Relaxed point defects in In3GeCdN5 (P21)

Each is one defect in a periodic cell, named by the atoms that it adds and removes. Nearby atoms may have rearranged, and its site needn't be the most stable one. Unless it was free, the lattice is the bulk crystal's, which may come from another functional.

One interstitial N atom (Cd8Ge8In24N41, charge +3), loosely relaxed in r2SCAN:
81
Lattice="2.9847 -5.6122 8.7427 -2.9847 -5.6122 -8.7427 11.9004 0 0.0135" pbc="T T T"
N -2.225 -6.162 -7.053
N 3.716 -6.122 -7.027
Ge 1.893 -5.614 -6.986
Ge 7.917 -5.53 -7.011
N 1.038 -6.255 -5.414
N 7.081 -5.953 -5.351
In -1.051 -5.564 -5.307
In 4.904 -5.505 -5.318
N -1.046 -3.436 -5.22
N 4.006 -6.332 -3.606
N 9.961 -6.303 -3.527
In 1.991 -5.651 -3.536
In 4.008 -8.444 -3.449
In 10.051 -8.426 -3.38
In 8.029 -5.518 -3.366
In 3.969 -2.799 -3.38
In 10.002 -2.736 -3.413
N 7.92 -9.063 -3.319
N 1.886 -3.467 -3.344
N 7.91 -3.399 -3.286
N 5.221 -8.978 -1.77
Ge 1.079 -8.416 -1.781
Ge 7.009 -8.404 -1.776
N 1.144 -6.548 -1.797
N 7.065 -6.537 -1.774
Ge 1.041 -2.794 -1.77
Ge 6.974 -2.778 -1.768
N 11.204 -8.993 -1.691
Cd 4.975 -5.659 -1.707
Cd 10.974 -5.639 -1.66
N 5.201 -3.387 -1.72
N 11.147 -3.367 -1.646
N 1.999 -9.074 -0.299
N 7.939 -9.1 -0.319
N 1.964 -3.478 -0.294
N 7.884 -3.462 -0.274
In 4.023 -8.41 -0.027
In 9.959 -8.417 -0.031
In 1.914 -5.622 -0.04
In 7.825 -5.616 0.003
In 4.015 -2.841 -0.015
In 9.891 -2.767 -0.04
N 3.943 -6.266 0.258
N 9.87 -6.28 0.269
N 3.979 -0.697 0.273
N 9.92 -0.671 0.329
Cd 6.755 -2.718 1.531
Cd 6.847 -8.544 1.567
Cd 0.992 -8.382 1.635
N 6.621 -6.255 1.648
Cd 1.149 -2.737 1.62
N 4.774 -9.363 1.739
N 10.821 -9.292 1.698
N 0.685 -6.032 1.692
Ge 10.768 -5.777 1.798
Ge 4.866 -5.635 1.757
N 4.819 -3.752 1.775
N 10.058 -3.902 2.075
N 8.808 -4.112 2.567
N 4.003 -6.262 3.327
In 7.869 -6.202 3.345
N 10.025 -6.431 3.386
In 1.911 -5.603 3.434
N 8.323 -3.205 3.364
N 7.904 -8.938 3.52
In 10.012 -8.596 3.53
In 3.965 -8.445 3.491
N 1.917 -3.469 3.501
In 3.948 -2.819 3.493
In 10.348 -2.383 3.7
N 6.959 -6.237 5.211
N 12.918 -6.231 5.244
In 4.935 -5.641 5.205
In 10.896 -5.642 5.231
N 4.907 -3.455 5.356
N 4.122 -6.542 6.961
N 10.054 -6.528 6.98
Cd 7.982 -5.633 7.083
Cd 13.955 -5.63 7.101
In 4.944 -5.603 8.7
In 10.872 -5.613 8.719

One interstitial N atom (Cd8Ge8In24N41, charge -1), loosely relaxed in r2SCAN:
81
Lattice="2.9847 -5.6122 8.7427 -2.9847 -5.6122 -8.7427 11.9004 0 0.0135" pbc="T T T"
N 3.888 -6.189 -7.224
Ge 2.094 -5.675 -7.196
N -2.247 -6.167 -7.018
Ge 7.858 -5.615 -6.999
N 1.589 -6.506 -5.64
N 6.972 -6.24 -5.425
In 4.821 -5.632 -5.358
In -1.278 -5.478 -5.22
N 4.931 -3.501 -5.226
N 0.756 -5.551 -4.903
In 3.996 -8.408 -3.464
N 4.012 -6.275 -3.508
N 9.795 -6.302 -3.454
In 7.818 -5.627 -3.491
In 9.973 -8.421 -3.449
N 7.847 -3.446 -3.36
In 4.064 -2.771 -3.444
In 9.941 -2.732 -3.376
In 2.045 -5.562 -3.277
N 2.002 -3.367 -3.246
Ge 1.069 -8.445 -1.755
Ge 6.992 -8.412 -1.794
Ge 7.007 -2.805 -1.78
N 5.208 -8.975 -1.749
N 11.168 -8.95 -1.711
N 7.038 -6.548 -1.746
Cd 10.979 -5.64 -1.717
N 5.227 -3.372 -1.711
N 11.192 -3.368 -1.71
Ge 1.08 -2.775 -1.727
N 1.144 -6.581 -1.648
Cd 4.99 -5.633 -1.637
N 1.987 -9.121 -0.27
N 7.962 -9.073 -0.339
N 7.965 -3.48 -0.319
N 1.976 -3.47 -0.229
In 4.027 -8.457 -0.016
In 9.981 -8.385 -0.015
In 7.906 -5.623 -0.035
In 4.035 -2.854 0.013
In 10.005 -2.837 0.005
In 1.982 -0.028 0.029
In 1.948 -5.618 0.068
N 4.025 -0.702 0.138
N 9.997 -0.695 0.24
N 3.974 -6.324 0.281
N 9.95 -6.249 0.275
Cd 6.933 -8.465 1.635
Cd 0.93 -8.413 1.615
Cd 6.91 -2.839 1.622
N 4.897 -9.427 1.659
N 10.753 -9.356 1.732
N 0.747 -6.154 1.748
N 6.734 -6.208 1.674
N 4.859 -3.834 1.736
Cd 0.98 -2.824 1.732
Ge 4.926 -5.704 1.768
Ge 10.867 -5.6 1.769
N 10.784 -3.73 1.781
N 4.085 -6.412 3.332
N 9.991 -6.266 3.322
In 7.893 -5.594 3.388
N 1.835 -8.936 3.528
In 3.967 -8.796 3.518
In 9.921 -8.457 3.481
In 2.006 -5.697 3.458
N 2.017 -3.532 3.546
N 7.907 -3.463 3.499
In 4.025 -2.89 3.473
In 9.907 -2.801 3.491
N 7.003 -6.263 5.16
In 4.974 -5.708 5.215
In 10.91 -5.616 5.189
N 12.92 -6.218 5.266
N 4.902 -3.495 5.414
N 10.832 -3.441 5.368
N 10.083 -6.55 6.916
N 4.139 -6.521 7.011
Cd 8.016 -5.616 6.993
Cd 13.998 -5.589 7.081
In 10.994 -5.608 8.598

One interstitial N atom (Cd8Ge8In24N41, charge -3), loosely relaxed in r2SCAN:
81
Lattice="2.9847 -5.6122 8.7427 -2.9847 -5.6122 -8.7427 11.9004 0 0.0135" pbc="T T T"
N 3.459 -6.043 -7.051
N -2.176 -6.134 -7.01
Ge 7.928 -5.564 -6.959
Ge 1.749 -5.527 -6.985
In 4.975 -5.766 -5.463
N 0.966 -6.223 -5.384
N 7.249 -6.09 -5.264
In -1.102 -5.558 -5.246
N 4.934 -3.577 -5.241
N -1.063 -3.426 -5.143
N 4.026 -6.286 -3.586
In 2.014 -5.635 -3.561
In 4.02 -2.881 -3.465
N 7.814 -9.035 -3.378
In 4.033 -8.419 -3.404
In 9.913 -8.362 -3.448
N 10.001 -6.239 -3.413
In 8.001 -5.575 -3.375
N 1.903 -9.035 -3.348
N 1.883 -3.462 -3.341
N 7.858 -3.401 -3.329
In 9.945 -2.743 -3.34
Ge 1.033 -8.36 -1.789
N 1.179 -6.496 -1.788
Ge 1.03 -2.784 -1.765
N 5.202 -8.988 -1.661
N 11.15 -8.882 -1.748
Ge 7.008 -8.457 -1.746
N 7.087 -6.584 -1.719
Cd 5.028 -5.637 -1.707
N 5.194 -3.366 -1.704
Ge 6.997 -2.818 -1.747
Cd 10.982 -5.574 -1.562
N 11.132 -3.302 -1.609
N 7.932 -3.58 -0.353
N 7.929 -9.164 -0.272
N 1.945 -9.051 -0.31
N 1.982 -3.433 -0.288
In 9.961 -8.498 0.012
In 3.977 -8.377 -0.008
In 7.903 -5.663 0.036
In 1.946 -5.573 -0.022
In 4.019 -2.764 0.001
N 10.214 -0.416 0.114
In 7.978 -0.162 0.143
In 9.892 -2.678 0.164
N 9.941 -6.336 0.324
N 3.979 -6.232 0.266
N 3.859 -0.626 0.259
Cd 6.846 -8.555 1.661
Cd 0.986 -8.421 1.684
N 0.786 -6.177 1.684
N 6.677 -6.241 1.728
Cd 0.938 -2.791 1.667
Cd 6.867 -2.812 1.708
N 8.718 -1.677 1.737
N 4.661 -9.264 1.785
N 10.828 -9.295 1.782
Ge 4.917 -5.604 1.76
Ge 10.878 -5.645 1.793
N 10.842 -3.8 1.804
N 4.811 -3.728 1.758
N 4.041 -6.204 3.347
N 10.017 -6.312 3.363
In 1.925 -5.561 3.412
In 9.809 -2.72 3.385
In 9.92 -8.502 3.517
In 7.906 -5.692 3.45
N 1.969 -3.439 3.529
In 3.971 -2.793 3.498
In 3.92 -8.382 3.554
N 7.857 -3.616 3.63
N 7.008 -6.367 5.246
N 12.892 -6.234 5.181
In 5.047 -5.605 5.211
In 10.873 -5.607 5.262
N 4.153 -6.534 6.901
Cd 14.021 -5.526 6.921
N 10.101 -6.554 7.038
Cd 8.017 -5.649 7.112
In 4.835 -5.592 8.695

One interstitial N atom (Cd8Ge8In24N41, charge +2, atomic moments summing to 0.7 μB), loosely relaxed in r2SCAN:
81
Lattice="2.9847 -5.6122 8.7427 -2.9847 -5.6122 -8.7427 11.9004 0 0.0135" pbc="T T T"
N -2.269 -6.207 -7.098
N 3.716 -6.157 -7.019
Ge 1.937 -5.589 -6.973
Ge 7.862 -5.596 -6.956
N 1.079 -6.263 -5.4
In -1.07 -6.235 -5.382
N 7.017 -6.223 -5.376
In 4.9 -5.588 -5.295
N 4.925 -3.458 -5.198
N -1.689 -3.687 -4.979
N 9.94 -6.292 -3.489
N 3.98 -6.246 -3.516
In 1.973 -5.62 -3.506
In 7.948 -5.597 -3.493
In 4.044 -8.372 -3.421
N 1.894 -3.432 -3.351
In 4.051 -2.79 -3.398
N 1.941 -9.048 -3.333
N 7.848 -9.041 -3.328
In 9.939 -8.449 -3.346
N 7.805 -3.419 -3.283
In 9.783 -2.605 -3.077
Ge 1.059 -8.389 -1.795
Ge 6.99 -8.387 -1.758
N 1.132 -6.523 -1.767
N 7.094 -6.519 -1.76
Ge 1.038 -2.767 -1.777
N 5.211 -8.958 -1.701
N 11.176 -8.957 -1.666
Cd 5.013 -5.618 -1.663
N 5.178 -3.351 -1.663
Ge 6.947 -2.783 -1.714
Cd 10.959 -5.616 -1.647
N 11.149 -3.343 -1.647
N 2.004 -9.067 -0.317
N 7.93 -9.083 -0.302
N 1.987 -3.463 -0.329
N 7.922 -3.454 -0.264
In 1.946 -11.209 -0.01
In 7.874 -11.219 0.008
In 4.045 -8.405 0.01
In 9.923 -8.401 0.01
In 1.972 -5.597 -0.035
In 7.887 -5.599 0.001
In 4.004 -2.768 0.025
In 9.94 -2.794 0.099
N 3.984 -6.269 0.291
N 9.933 -6.261 0.301
N 3.974 -0.628 0.298
N 9.913 -0.647 0.308
Cd 0.777 -8.3 1.34
Cd 6.988 -8.416 1.641
Cd 0.909 -2.91 1.556
N 4.903 -9.325 1.742
N 6.704 -6.156 1.719
N 0.764 -6.117 1.718
Ge 4.927 -5.576 1.742
N 4.833 -3.717 1.746
Cd 6.916 -2.802 1.685
N 10.763 -9.327 1.774
Ge 10.841 -5.6 1.795
N 10.757 -3.735 1.816
N 2.289 -9.224 3.1
N 4.049 -6.183 3.348
N 9.99 -6.253 3.36
In 7.883 -5.583 3.446
In 1.948 -5.503 3.434
In 9.918 -8.429 3.531
In 4.334 -8.298 3.474
N 7.917 -3.456 3.545
N 1.98 -3.309 3.516
In 4.078 -2.865 3.515
In 9.916 -2.79 3.536
N 6.978 -6.278 5.223
N 12.923 -6.179 5.227
In 10.867 -5.59 5.243
In 4.993 -5.599 5.275
N 4.109 -6.516 6.977
N 10.075 -6.528 6.989
Cd 7.99 -5.606 7.082
Cd 13.955 -5.587 7.145

One interstitial N atom (Cd8Ge8In24N41, charge -2, atomic moments summing to 0.7 μB), relaxed in r2SCAN:
81
Lattice="2.9847 -5.6122 8.7427 -2.9847 -5.6122 -8.7427 11.9004 0 0.0135" pbc="T T T"
N -2.163 -6.132 -7.006
N 3.483 -6.065 -7.044
Ge 1.762 -5.546 -6.981
Ge 7.952 -5.551 -6.941
N 0.978 -6.231 -5.38
In 4.98 -5.737 -5.447
N 7.237 -6.102 -5.267
In -1.088 -5.562 -5.24
N 4.933 -3.556 -5.242
N -1.056 -3.43 -5.15
N 4.029 -6.281 -3.589
In 2.017 -5.631 -3.554
In 4.018 -2.859 -3.468
N 7.813 -9.038 -3.377
In 4.028 -8.413 -3.413
In 9.917 -8.37 -3.44
N 9.998 -6.247 -3.415
In 8 -5.58 -3.381
In 9.947 -2.747 -3.351
N 1.905 -9.04 -3.348
N 1.889 -3.454 -3.342
N 7.858 -3.405 -3.325
Ge 7.004 -8.454 -1.751
Ge 1.036 -8.369 -1.785
N 1.179 -6.504 -1.788
Ge 1.029 -2.787 -1.765
N 5.199 -8.988 -1.678
N 11.15 -8.898 -1.734
N 7.082 -6.581 -1.724
Cd 5.023 -5.633 -1.706
N 5.186 -3.36 -1.712
Ge 6.989 -2.817 -1.749
Cd 10.986 -5.582 -1.568
N 11.131 -3.309 -1.623
N 7.928 -9.157 -0.275
N 1.95 -9.056 -0.307
N 7.912 -3.572 -0.338
N 1.975 -3.441 -0.288
In 9.96 -8.483 0.02
In 3.984 -8.387 -0.009
In 7.897 -5.665 0.029
In 1.945 -5.581 -0.019
In 4.01 -2.776 -0.002
In 9.898 -2.715 0.138
In 7.964 -0.142 0.123
N 10.191 -0.457 0.166
N 9.937 -6.324 0.324
N 3.979 -6.243 0.264
N 3.875 -0.636 0.26
Cd 6.854 -8.534 1.659
Cd 0.99 -8.417 1.683
N 0.781 -6.172 1.691
N 6.677 -6.228 1.727
Cd 0.943 -2.792 1.668
Cd 6.848 -2.813 1.692
N 8.717 -1.669 1.71
N 4.689 -9.282 1.779
N 10.828 -9.288 1.788
Ge 4.909 -5.609 1.758
Ge 10.877 -5.635 1.793
N 10.838 -3.787 1.798
N 4.799 -3.732 1.758
N 4.039 -6.215 3.346
N 10.009 -6.294 3.365
In 7.902 -5.668 3.44
In 1.924 -5.567 3.42
In 9.834 -2.719 3.395
In 9.92 -8.484 3.522
In 3.929 -8.393 3.543
N 1.963 -3.444 3.534
In 3.964 -2.801 3.501
N 7.862 -3.577 3.596
N 7.004 -6.339 5.235
N 12.892 -6.238 5.195
In 5.028 -5.611 5.214
In 10.877 -5.608 5.264
N 4.144 -6.535 6.914
N 10.097 -6.554 7.033
Cd 14.008 -5.542 6.952
Cd 8.014 -5.65 7.111
In 4.852 -5.595 8.7

One interstitial Cd atom (Cd9Ge8In24N40, charge +2), loosely relaxed in r2SCAN:
81
Lattice="2.9847 -5.6122 8.7427 -2.9847 -5.6122 -8.7427 11.9004 0 0.0135" pbc="T T T"
N 3.72 -6.172 -7.061
N -2.237 -5.939 -7.043
Ge 1.932 -5.623 -7.017
Ge 7.824 -5.484 -7.034
Cd 9.201 -7.491 -5.559
N 1.056 -6.253 -5.444
N 7.048 -6.262 -5.419
In 4.893 -5.603 -5.332
In -0.915 -5.351 -5.306
N 4.927 -3.48 -5.237
N 9.928 -6.356 -3.649
N 3.993 -6.295 -3.553
In 1.996 -5.637 -3.565
In 7.919 -5.581 -3.471
In 4.013 -2.824 -3.45
N 7.838 -9.036 -3.379
In 3.938 -8.419 -3.433
N 1.901 -3.461 -3.437
N 7.887 -3.419 -3.352
In 9.962 -2.712 -3.399
In 10.009 -8.591 -3.233
N 1.075 -6.582 -1.875
Ge 1.056 -2.834 -1.865
N 5.2 -8.982 -1.765
Ge 1.048 -8.449 -1.792
Ge 6.978 -8.402 -1.791
N 7.095 -6.536 -1.777
N 5.239 -3.384 -1.755
Ge 7.009 -2.79 -1.78
Cd 5.012 -5.639 -1.701
Cd 10.925 -5.637 -1.726
N 11.158 -3.371 -1.708
N 11.181 -9.025 -1.576
N 2.11 -3.613 -0.53
N 2 -9.084 -0.317
N 7.913 -9.079 -0.323
N 7.932 -3.447 -0.291
In 2.006 -5.788 -0.164
In 4.064 -2.807 -0.063
In 4.054 -8.471 -0.024
In 9.906 -8.361 0.039
In 7.854 -5.588 -0.017
In 9.964 -2.794 0.017
N 4.012 -6.329 0.244
N 9.907 -6.218 0.248
N 3.987 -0.676 0.245
N 9.906 -0.644 0.282
Cd 1.104 -3.473 1.322
Cd 0.935 -8.416 1.599
Cd 6.901 -8.447 1.641
N 0.752 -6.086 1.627
Cd 6.837 -2.818 1.617
N 4.825 -9.371 1.738
N 6.668 -6.178 1.672
Ge 4.888 -5.602 1.727
N 4.753 -3.736 1.73
N 10.732 -9.25 1.773
Ge 10.824 -5.608 1.751
N 10.77 -3.705 1.803
N 4.041 -6.219 3.311
N 9.968 -6.231 3.324
In 4.033 -8.38 3.441
In 1.932 -5.687 3.417
In 7.826 -5.664 3.408
N 1.973 -8.879 3.514
In 9.9 -8.41 3.533
N 1.887 -3.5 3.519
N 7.743 -3.533 3.504
In 9.687 -2.901 3.527
In 3.915 -2.818 3.464
N 6.951 -6.311 5.203
N 12.903 -6.191 5.241
In 4.957 -5.64 5.214
In 10.875 -5.614 5.22
N 4.826 -3.471 5.353
N 4.124 -6.579 6.951
N 10.059 -6.536 6.951
Cd 7.981 -5.634 7.034
Cd 13.963 -5.678 7.12
In 4.942 -5.64 8.696
In 10.853 -5.61 8.701

One interstitial Ge atom (Cd8Ge9In24N40, charge +4), loosely relaxed in r2SCAN:
81
Lattice="2.9847 -5.6122 8.7427 -2.9847 -5.6122 -8.7427 11.9004 0 0.0135" pbc="T T T"
N -2.276 -6.207 -7.035
N 3.769 -5.717 -7.005
Ge 1.896 -5.543 -6.958
Ge 7.853 -5.646 -6.949
N 6.904 -6.298 -5.397
N 1.06 -6.233 -5.4
In -1.074 -5.639 -5.313
N -1.077 -3.517 -5.196
In 4.868 -5.256 -5.107
N 3.97 -6.291 -3.551
In 3.978 -8.427 -3.534
N 9.896 -6.345 -3.537
In 7.921 -5.654 -3.524
In 1.953 -5.645 -3.488
In 9.987 -8.468 -3.431
In 9.965 -2.821 -3.402
N 1.892 -3.463 -3.322
In 3.937 -2.708 -3.291
N 7.854 -3.484 -3.187
N 5.167 -8.967 -1.796
Ge 1.043 -8.448 -1.774
Ge 6.941 -8.389 -1.818
N 1.126 -6.582 -1.771
N 6.983 -6.528 -1.836
N 11.156 -9.04 -1.705
Cd 10.968 -5.69 -1.725
Cd 4.924 -5.633 -1.657
N 11.155 -3.428 -1.702
Ge 1.044 -2.832 -1.737
Ge 6.921 -2.825 -1.658
N 5.152 -3.375 -1.636
N 1.947 -9.121 -0.292
N 7.926 -8.897 -0.302
N 1.979 -3.502 -0.258
In 7.861 -11.018 -0.147
In 3.962 -8.454 -0.051
In 7.994 -5.881 -0.143
In 10.054 -8.445 0.026
In 1.878 -5.648 -0.011
N 7.759 -3.564 -0.018
In 10.034 -2.931 -0.01
In 1.917 -0.029 0.005
In 3.981 -2.781 0.055
N 3.928 -6.31 0.267
N 9.993 -6.306 0.287
N 3.979 -0.655 0.319
N 9.797 -0.759 0.37
Cd 6.863 -8.577 1.668
Cd 0.959 -8.481 1.663
N 0.751 -6.214 1.723
N 6.7 -5.88 1.685
Ge 6.79 -3.97 1.661
Cd 0.962 -2.842 1.677
N 10.73 -9.396 1.813
N 4.748 -9.278 1.757
Ge 4.752 -5.725 1.782
Ge 10.886 -5.642 1.788
N 4.928 -3.772 1.782
N 10.775 -3.772 1.79
Cd 8.127 -1.743 1.839
N 7.794 -3.573 3.253
N 4.012 -6.297 3.377
N 10.053 -6.277 3.374
In 3.909 -8.48 3.544
In 7.954 -5.937 3.529
In 1.9 -5.635 3.453
N 2.002 -3.508 3.507
In 3.972 -2.785 3.52
N 7.924 -8.742 3.61
In 10.038 -8.447 3.586
In 10.009 -2.942 3.566
N 12.927 -6.307 5.263
N 6.909 -6.193 5.285
In 10.928 -5.7 5.289
In 4.89 -5.616 5.268
N 10.829 -3.512 5.425
N 4.885 -3.446 5.373
N 4.097 -6.579 7.003
N 10.031 -6.572 7.03
Cd 13.93 -5.689 7.125
Cd 7.955 -5.606 7.129

One interstitial Ge atom (Cd8Ge9In24N40, charge +2), loosely relaxed in r2SCAN:
81
Lattice="2.9847 -5.6122 8.7427 -2.9847 -5.6122 -8.7427 11.9004 0 0.0135" pbc="T T T"
In -1.058 -5.621 -8.724
In 4.919 -5.638 -8.682
N -2.246 -6.154 -7.017
Ge 7.884 -5.581 -6.96
Ge 1.867 -5.585 -6.908
N 3.729 -6.182 -6.83
N 7.02 -6.185 -5.374
N 0.968 -6.142 -5.334
In -1.114 -5.551 -5.279
In 5.106 -5.216 -5.254
Ge 3.5 -7.442 -5.225
N -1.061 -3.426 -5.199
N 3.982 -6.327 -3.744
N 9.928 -6.278 -3.485
In 1.943 -5.562 -3.45
In 7.952 -5.61 -3.473
In 9.966 -8.404 -3.415
N 7.853 -3.425 -3.379
In 9.96 -2.756 -3.399
In 3.995 -2.584 -3.386
N 7.827 -9.031 -3.338
N 1.945 -3.381 -3.317
In 3.983 -9.069 -3.171
N 7.023 -6.561 -1.786
N 1.15 -6.547 -1.755
Ge 6.998 -2.814 -1.816
N 11.132 -8.948 -1.668
Ge 1.022 -8.421 -1.723
Ge 7.002 -8.432 -1.744
Cd 4.954 -5.68 -1.73
N 5.183 -3.356 -1.736
N 11.148 -3.372 -1.706
Ge 1.021 -2.799 -1.74
Cd 10.96 -5.633 -1.645
N 5.249 -9.059 -1.55
N 8.003 -3.541 -0.412
N 7.937 -9.095 -0.262
N 1.918 -3.481 -0.259
N 1.965 -9.09 -0.248
In 7.924 -5.692 -0.076
In 9.971 -8.416 0.041
In 1.9 -5.622 0.018
In 3.936 -2.854 -0.001
In 9.999 -2.788 0.009
In 3.978 -8.425 0.079
N 3.948 -6.294 0.228
N 9.936 -6.27 0.316
N 9.928 -0.654 0.318
N 3.963 -0.707 0.368
Cd 6.814 -3.177 1.314
Cd 6.879 -8.382 1.618
Cd 0.936 -8.408 1.677
N 0.716 -6.14 1.73
N 6.684 -6.102 1.666
Ge 4.853 -5.645 1.73
N 4.734 -3.791 1.723
Cd 0.942 -2.805 1.709
N 4.848 -9.342 1.799
N 10.75 -9.326 1.799
Ge 10.844 -5.546 1.784
N 10.728 -3.68 1.8
N 4.013 -6.299 3.308
N 9.979 -6.139 3.376
In 1.914 -5.595 3.44
In 7.874 -5.594 3.372
In 3.941 -8.473 3.524
In 10.007 -8.299 3.502
N 1.987 -3.465 3.546
N 7.832 -3.31 3.541
In 3.977 -2.793 3.516
In 9.903 -2.745 3.532
N 7.925 -8.763 3.552
In 4.805 -5.681 5.226
N 12.911 -6.24 5.251
N 6.951 -5.974 5.268
In 10.914 -5.582 5.286
N 4.815 -3.524 5.476
N 4.098 -6.55 7.016
N 10.097 -6.559 7.023
Cd 13.919 -5.597 7.115
Cd 8.053 -5.74 7.266

One interstitial Ge atom (Cd8Ge9In24N40, charge +3, atomic moments summing to 0.7 μB), loosely relaxed in r2SCAN:
81
Lattice="2.9847 -5.6122 8.7427 -2.9847 -5.6122 -8.7427 11.9004 0 0.0135" pbc="T T T"
In -1.063 -5.614 -8.726
N -2.239 -6.156 -7.013
Ge 7.89 -5.582 -6.957
Ge 1.864 -5.582 -6.912
N 3.723 -6.194 -6.814
N 7.011 -6.187 -5.374
N 1.029 -6.199 -5.326
In -1.091 -5.58 -5.277
In 5.129 -5.165 -5.256
Ge 3.588 -7.387 -5.245
N -1.039 -3.456 -5.207
N 3.973 -6.307 -3.765
N 9.935 -6.284 -3.484
In 7.959 -5.614 -3.478
In 9.946 -8.408 -3.406
In 1.94 -5.545 -3.434
N 7.85 -3.43 -3.386
In 9.967 -2.778 -3.409
In 3.992 -2.57 -3.369
N 7.803 -9.04 -3.343
N 1.95 -3.374 -3.319
In 3.983 -9.103 -3.158
N 7.018 -6.566 -1.794
N 1.154 -6.539 -1.753
Ge 6.998 -2.823 -1.822
N 11.14 -8.957 -1.682
Ge 1.025 -8.409 -1.74
Ge 6.996 -8.437 -1.742
Cd 4.961 -5.682 -1.709
N 5.179 -3.364 -1.729
N 11.157 -3.376 -1.71
Ge 1.026 -2.795 -1.739
Cd 10.959 -5.637 -1.639
N 5.242 -9.052 -1.539
N 8.01 -3.55 -0.427
N 1.969 -9.088 -0.272
N 7.937 -9.107 -0.261
N 1.923 -3.476 -0.255
In 7.931 -5.702 -0.088
In 9.98 -8.428 0.035
In 1.888 -5.616 0.027
In 3.938 -2.849 0.013
In 10.003 -2.793 -0.003
In 7.924 -0.038 0.05
In 3.97 -8.41 0.087
N 3.946 -6.268 0.248
N 9.933 -6.284 0.315
N 9.938 -0.66 0.32
N 3.959 -0.704 0.373
Cd 6.829 -3.213 1.294
Cd 6.877 -8.371 1.607
Cd 0.942 -8.422 1.675
N 0.703 -6.152 1.731
N 6.679 -6.086 1.661
Cd 0.918 -2.805 1.698
N 4.85 -9.342 1.802
N 10.75 -9.33 1.8
Ge 4.852 -5.627 1.75
Ge 10.834 -5.551 1.783
N 4.755 -3.756 1.765
N 10.704 -3.686 1.798
N 4.006 -6.282 3.317
N 9.969 -6.128 3.382
In 1.892 -5.604 3.441
In 7.865 -5.63 3.37
In 3.948 -8.457 3.525
In 10.023 -8.287 3.498
N 1.941 -3.474 3.544
N 7.784 -3.289 3.532
In 3.92 -2.814 3.525
In 9.897 -2.745 3.526
N 7.924 -8.722 3.554
In 4.798 -5.669 5.23
N 12.906 -6.261 5.252
N 6.95 -5.954 5.275
In 10.914 -5.592 5.291
N 4.828 -3.489 5.433
N 10.091 -6.567 7.029
N 4.102 -6.544 7.014
Cd 13.919 -5.606 7.109
Cd 8.057 -5.738 7.281

One interstitial In atom (Cd8Ge8In25N40, charge +3), loosely relaxed in r2SCAN:
81
Lattice="2.9847 -5.6122 8.7427 -2.9847 -5.6122 -8.7427 11.9004 0 0.0135" pbc="T T T"
N 3.718 -6.18 -7.06
N -2.231 -5.954 -7.061
Ge 1.934 -5.625 -7.017
Ge 7.831 -5.476 -7.042
Cd 9.211 -7.435 -5.527
N 1.046 -6.249 -5.448
N 7.056 -6.248 -5.424
In 4.891 -5.604 -5.336
In -0.909 -5.317 -5.324
N 4.925 -3.482 -5.242
N 9.943 -6.343 -3.655
N 3.992 -6.301 -3.557
In 1.998 -5.643 -3.579
In 7.922 -5.57 -3.464
In 4.017 -2.824 -3.452
N 7.843 -9.032 -3.398
In 3.945 -8.425 -3.446
N 1.903 -3.47 -3.383
In 9.949 -2.712 -3.385
N 7.878 -3.415 -3.346
In 10.004 -8.608 -3.243
N 1.066 -6.582 -1.892
N 5.204 -8.984 -1.777
Ge 1.048 -8.45 -1.808
Ge 6.98 -8.403 -1.802
N 7.101 -6.539 -1.783
Ge 1.037 -2.824 -1.835
Ge 6.991 -2.792 -1.775
Cd 5.025 -5.644 -1.716
Cd 10.923 -5.638 -1.724
N 5.219 -3.387 -1.744
N 11.146 -3.371 -1.692
N 11.183 -9.026 -1.596
N 2.028 -3.587 -0.405
N 2.004 -9.06 -0.322
N 7.91 -9.082 -0.332
N 7.916 -3.453 -0.29
In 2.054 -5.827 -0.216
In 4.055 -2.8 -0.054
In 4.077 -8.482 -0.026
In 9.901 -8.378 0.026
In 7.848 -5.595 -0.02
In 9.928 -2.77 0.003
N 4.035 -6.339 0.24
N 9.904 -6.235 0.237
N 3.987 -0.671 0.243
N 9.898 -0.629 0.282
In 1.041 -3.61 1.423
Cd 0.952 -8.395 1.587
Cd 6.904 -8.446 1.635
N 0.775 -5.955 1.612
Cd 6.827 -2.823 1.62
N 4.824 -9.374 1.75
N 6.673 -6.179 1.673
Ge 4.896 -5.606 1.728
Ge 10.792 -5.629 1.742
N 4.737 -3.742 1.729
N 10.759 -9.236 1.765
N 10.782 -3.707 1.771
N 4.063 -6.232 3.316
N 9.975 -6.241 3.321
In 7.828 -5.666 3.407
N 1.978 -8.834 3.513
In 4.062 -8.39 3.467
In 9.899 -8.423 3.53
In 1.966 -5.754 3.457
N 1.877 -3.522 3.459
N 7.761 -3.536 3.491
In 9.695 -2.88 3.513
In 3.919 -2.812 3.457
N 6.959 -6.313 5.202
In 4.97 -5.644 5.22
In 10.865 -5.614 5.221
N 12.893 -6.185 5.258
N 4.823 -3.475 5.34
N 4.126 -6.575 6.959
N 10.057 -6.54 6.95
Cd 7.984 -5.634 7.032
Cd 13.967 -5.677 7.129
In 4.953 -5.622 8.69
In 10.84 -5.609 8.7
